Relaxed crystal structures

AlS2 (P-4m2), relaxed in optB86b-vdW:
{"group": "P-4m2", "cell": {"a": 3.375, "c": 5.957}, "sites": [["Al", "1a", 0, 0, 0], ["S", "2g", 0, 0.5, 0.2506]]}

GaS2 (P-4m2), relaxed in optB86b-vdW:
{"group": "P-4m2", "cell": {"a": 3.393, "c": 5.95}, "sites": [["Ga", "1a", 0, 0, 0], ["S", "2g", 0, 0.5, 0.254]]}

GaS2 (Pmm2), relaxed in optB86b-vdW:
{"group": "Pmm2", "cell": {"a": 7.03, "b": 3.706, "c": 5.784}, "sites": [["Ga", "2e", 0.2238, 0, 0], ["S", "2f", 0.1513, 0.5, 0.2613], ["S", "1a", 0, 0, 0.7337], ["S", "1c", 0.5, 0, 0.8184]]}

InS2 (P-3m1), relaxed in optB86b-vdW:
{"group": "P-3m1", "cell": {"a": 3.849, "c": 4.868}, "sites": [["In", "1a", 0, 0, 0], ["S", "2d", "1/3", "2/3", 0.2907]]}

InS2 (C2/m), relaxed in optB86b-vdW:
{"group": "C2/m", "cell": {"a": 6.858, "b": 3.771, "c": 5.162, "beta": 101.84}, "sites": [["In", "2a", 0, 0, 0], ["S", "4i", 0.3734, 0, 0.2796]]}

IrS2 (P-3m1), relaxed in optB86b-vdW:
{"group": "P-3m1", "cell": {"a": 3.522, "c": 4.812}, "sites": [["Ir", "1a", 0, 0, 0], ["S", "2d", "1/3", "2/3", 0.254]]}

TiS2 (P63/mmc), relaxed in optB86b-vdW:
{"group": "P6_3/mmc", "cell": {"a": 3.324, "c": 11.584}, "sites": [["Ti", "2b", 0, 0, 0.25], ["S", "4f", "1/3", "2/3", 0.1203]]}
